Relaxed structures: V15Mn

In V15Mn, one V atom in 30 (site 1 of 7) was replaced by Fe, Ta or W. All runs used one cell of 32 atoms, in which the atoms and the lattice relaxed.

V15Mn (Cmmm), relaxed in r2SCAN+rVV10:
{"group": "Cmmm", "cell": {"a": 5.912, "b": 8.363, "c": 8.369}, "sites": [["Mn", "2d", 0, 0, 0.5], ["V", "2a", 0, 0, 0], ["V", "2b", 0, 0.5, 0], ["V", "2c", 0, 0.5, 0.5], ["V", "4e", 0.25, 0.25, 0], ["V", "4f", 0.25, 0.25, 0.5], ["V", "8n", 0, 0.2521, 0.2484], ["V", "8o", 0.2451, 0, 0.2589]]}

V15Mn (Cmmm), relaxed in HSE06:
{"group": "Cmmm", "cell": {"a": 5.908, "b": 8.341, "c": 8.325}, "sites": [["Mn", "2d", 0, 0, 0.5], ["V", "2a", 0, 0, 0], ["V", "2b", 0, 0.5, 0], ["V", "2c", 0, 0.5, 0.5], ["V", "4e", 0.25, 0.25, 0], ["V", "4f", 0.25, 0.25, 0.5], ["V", "8n", 0, 0.2539, 0.2443], ["V", "8o", 0.244, 0, 0.2626]]}

Fe substituting for V (site 1 of 7) in V15Mn (Cmmm), 1 in 30, relaxed in r2SCAN:
{"group": "Immm", "cell": {"a": 5.916, "b": 8.235, "c": 16.928}, "sites": [["Fe", "2a", 0, 0, 0], ["Mn", "4i", 0, 0, 0.2503], ["V", "2b", 0, 0.5, 0.5], ["V", "2c", 0, 0, 0.5], ["V", "2d", 0, 0.5, 0], ["V", "4j", 0, 0.5, 0.2503], ["V", "8k", 0.25, 0.25, 0.25], ["V", "8l", 0, 0.2529, 0.125], ["V", "8l", 0, 0.2543, 0.3759], ["V", "8m", 0.2419, 0, 0.127], ["V", "8m", 0.2459, 0, 0.3724], ["V", "8n", 0.247, 0.2432, 0]]}

Fe substituting for V (site 1 of 7) in V15Mn (Cmmm), 1 in 30, relaxed in PBEsol:
{"group": "Immm", "cell": {"a": 5.864, "b": 8.237, "c": 16.693}, "sites": [["Fe", "2a", 0, 0, 0], ["Mn", "4i", 0, 0, 0.2502], ["V", "2b", 0, 0.5, 0.5], ["V", "2c", 0, 0, 0.5], ["V", "2d", 0, 0.5, 0], ["V", "4j", 0, 0.5, 0.2504], ["V", "8k", 0.25, 0.25, 0.25], ["V", "8l", 0, 0.2515, 0.1251], ["V", "8l", 0, 0.2527, 0.3757], ["V", "8m", 0.2436, 0, 0.1266], ["V", "8m", 0.2469, 0, 0.3727], ["V", "8n", 0.2477, 0.2447, 0]]}

Fe substituting for V (site 1 of 7) in V15Mn (Cmmm), 1 in 30, relaxed in r2SCAN+rVV10:
{"group": "Immm", "cell": {"a": 5.901, "b": 8.218, "c": 16.881}, "sites": [["Fe", "2a", 0, 0, 0], ["Mn", "4i", 0, 0, 0.2503], ["V", "2b", 0, 0.5, 0.5], ["V", "2c", 0, 0, 0.5], ["V", "2d", 0, 0.5, 0], ["V", "4j", 0, 0.5, 0.2504], ["V", "8k", 0.25, 0.25, 0.25], ["V", "8l", 0, 0.2528, 0.125], ["V", "8l", 0, 0.2542, 0.3759], ["V", "8m", 0.242, 0, 0.1269], ["V", "8m", 0.246, 0, 0.3724], ["V", "8n", 0.247, 0.2434, 0]]}

Fe substituting for V (site 1 of 7) in V15Mn (Cmmm), 1 in 30, relaxed in HSE06:
{"group": "Immm", "cell": {"a": 5.946, "b": 7.852, "c": 17.418}, "sites": [["Fe", "2a", 0, 0, 0], ["Mn", "4i", 0, 0, 0.2501], ["V", "2b", 0, 0.5, 0.5], ["V", "2c", 0, 0, 0.5], ["V", "2d", 0, 0.5, 0], ["V", "4j", 0, 0.5, 0.2498], ["V", "8k", 0.25, 0.25, 0.25], ["V", "8l", 0, 0.2589, 0.1252], ["V", "8l", 0, 0.2607, 0.3754], ["V", "8m", 0.2365, 0, 0.1263], ["V", "8m", 0.2408, 0, 0.3729], ["V", "8n", 0.2471, 0.2441, 0]]}

Ta substituting for V (site 1 of 7) in V15Mn (Cmmm), 1 in 30, relaxed in r2SCAN:
{"group": "Immm", "cell": {"a": 5.946, "b": 8.452, "c": 16.802}, "sites": [["Mn", "4i", 0, 0, 0.2497], ["Ta", "2a", 0, 0, 0], ["V", "2b", 0, 0.5, 0.5], ["V", "2c", 0, 0, 0.5], ["V", "2d", 0, 0.5, 0], ["V", "4j", 0, 0.5, 0.2506], ["V", "8k", 0.25, 0.25, 0.25], ["V", "8l", 0, 0.2499, 0.3749], ["V", "8l", 0, 0.2548, 0.1255], ["V", "8m", 0.2448, 0, 0.3689], ["V", "8m", 0.2492, 0, 0.1326], ["V", "8n", 0.2453, 0.2421, 0.5]]}

Ta substituting for V (site 1 of 7) in V15Mn (Cmmm), 1 in 30, relaxed in PBEsol:
{"group": "Immm", "cell": {"a": 5.902, "b": 8.382, "c": 16.681}, "sites": [["Mn", "4i", 0, 0, 0.2497], ["Ta", "2a", 0, 0, 0], ["V", "2b", 0, 0.5, 0.5], ["V", "2c", 0, 0, 0.5], ["V", "2d", 0, 0.5, 0], ["V", "4j", 0, 0.5, 0.2506], ["V", "8k", 0.25, 0.25, 0.25], ["V", "8l", 0, 0.2493, 0.3747], ["V", "8l", 0, 0.2539, 0.1259], ["V", "8m", 0.2458, 0, 0.3697], ["V", "8m", 0.2499, 0, 0.1319], ["V", "8n", 0.2454, 0.2426, 0.5]]}

Ta substituting for V (site 1 of 7) in V15Mn (Cmmm), 1 in 30, relaxed in r2SCAN+rVV10:
{"group": "Immm", "cell": {"a": 5.931, "b": 8.429, "c": 16.762}, "sites": [["Mn", "4i", 0, 0, 0.2497], ["Ta", "2a", 0, 0, 0], ["V", "2b", 0, 0.5, 0.5], ["V", "2c", 0, 0, 0.5], ["V", "2d", 0, 0.5, 0], ["V", "4j", 0, 0.5, 0.2505], ["V", "8k", 0.25, 0.25, 0.25], ["V", "8l", 0, 0.25, 0.375], ["V", "8l", 0, 0.2547, 0.1255], ["V", "8m", 0.2449, 0, 0.369], ["V", "8m", 0.2492, 0, 0.1325], ["V", "8n", 0.2454, 0.2423, 0.5]]}

Ta substituting for V (site 1 of 7) in V15Mn (Cmmm), 1 in 30, relaxed in HSE06 (doubtful: it relaxed to a cell whose proportions differ from the given one's by over 8%):
{"group": "Immm", "cell": {"a": 5.983, "b": 8.736, "c": 15.939}, "sites": [["Mn", "4i", 0, 0, 0.2502], ["Ta", "2a", 0, 0, 0], ["V", "2b", 0, 0.5, 0.5], ["V", "2c", 0, 0, 0.5], ["V", "2d", 0, 0.5, 0], ["V", "4j", 0, 0.5, 0.2502], ["V", "8k", 0.25, 0.25, 0.25], ["V", "8l", 0, 0.2521, 0.3744], ["V", "8l", 0, 0.2562, 0.1251], ["V", "8m", 0.2405, 0, 0.3684], ["V", "8m", 0.2493, 0.5, 0.3657], ["V", "8n", 0.2459, 0.2421, 0.5]]}

W substituting for V (site 1 of 7) in V15Mn (Cmmm), 1 in 30, relaxed in r2SCAN:
{"group": "Immm", "cell": {"a": 5.942, "b": 8.399, "c": 16.812}, "sites": [["Mn", "4i", 0, 0, 0.2498], ["V", "2b", 0, 0.5, 0.5], ["V", "2c", 0, 0, 0.5], ["V", "2d", 0, 0.5, 0], ["V", "4j", 0, 0.5, 0.2505], ["V", "8k", 0.25, 0.25, 0.25], ["V", "8l", 0, 0.2512, 0.3753], ["V", "8l", 0, 0.2551, 0.1258], ["V", "8m", 0.2448, 0, 0.3699], ["V", "8m", 0.2466, 0, 0.1301], ["V", "8n", 0.2481, 0.2473, 0.5], ["W", "2a", 0, 0, 0]]}

W substituting for V (site 1 of 7) in V15Mn (Cmmm), 1 in 30, relaxed in PBEsol:
{"group": "Immm", "cell": {"a": 5.896, "b": 8.344, "c": 16.67}, "sites": [["Mn", "4i", 0, 0, 0.2498], ["V", "2b", 0, 0.5, 0.5], ["V", "2c", 0, 0, 0.5], ["V", "2d", 0, 0.5, 0], ["V", "4j", 0, 0.5, 0.2505], ["V", "8k", 0.25, 0.25, 0.25], ["V", "8l", 0, 0.2503, 0.3749], ["V", "8l", 0, 0.254, 0.1261], ["V", "8m", 0.2459, 0, 0.3706], ["V", "8m", 0.2476, 0, 0.1296], ["V", "8n", 0.2479, 0.247, 0.5], ["W", "2a", 0, 0, 0]]}

W substituting for V (site 1 of 7) in V15Mn (Cmmm), 1 in 30, relaxed in r2SCAN+rVV10:
{"group": "Immm", "cell": {"a": 5.927, "b": 8.378, "c": 16.771}, "sites": [["Mn", "4i", 0, 0, 0.2498], ["V", "2b", 0, 0.5, 0.5], ["V", "2c", 0, 0, 0.5], ["V", "2d", 0, 0.5, 0], ["V", "4j", 0, 0.5, 0.2505], ["V", "8k", 0.25, 0.25, 0.25], ["V", "8l", 0, 0.2511, 0.3753], ["V", "8l", 0, 0.255, 0.1258], ["V", "8m", 0.2449, 0, 0.37], ["V", "8m", 0.2467, 0, 0.1301], ["V", "8n", 0.2481, 0.2473, 0.5], ["W", "2a", 0, 0, 0]]}

W substituting for V (site 1 of 7) in V15Mn (Cmmm), 1 in 30, relaxed in HSE06 (doubtful: it relaxed to a cell whose proportions differ from the given one's by over 8%):
{"group": "Immm", "cell": {"a": 5.995, "b": 8.716, "c": 15.844}, "sites": [["Mn", "4i", 0, 0, 0.2504], ["V", "2b", 0, 0.5, 0.5], ["V", "2c", 0, 0, 0.5], ["V", "2d", 0, 0.5, 0], ["V", "4j", 0, 0.5, 0.2483], ["V", "8k", 0.25, 0.25, 0.25], ["V", "8l", 0, 0.2538, 0.3749], ["V", "8l", 0, 0.2551, 0.1256], ["V", "8m", 0.2413, 0, 0.3695], ["V", "8m", 0.2459, 0, 0.1316], ["V", "8n", 0.2489, 0.2483, 0.5], ["W", "2a", 0, 0, 0]]}
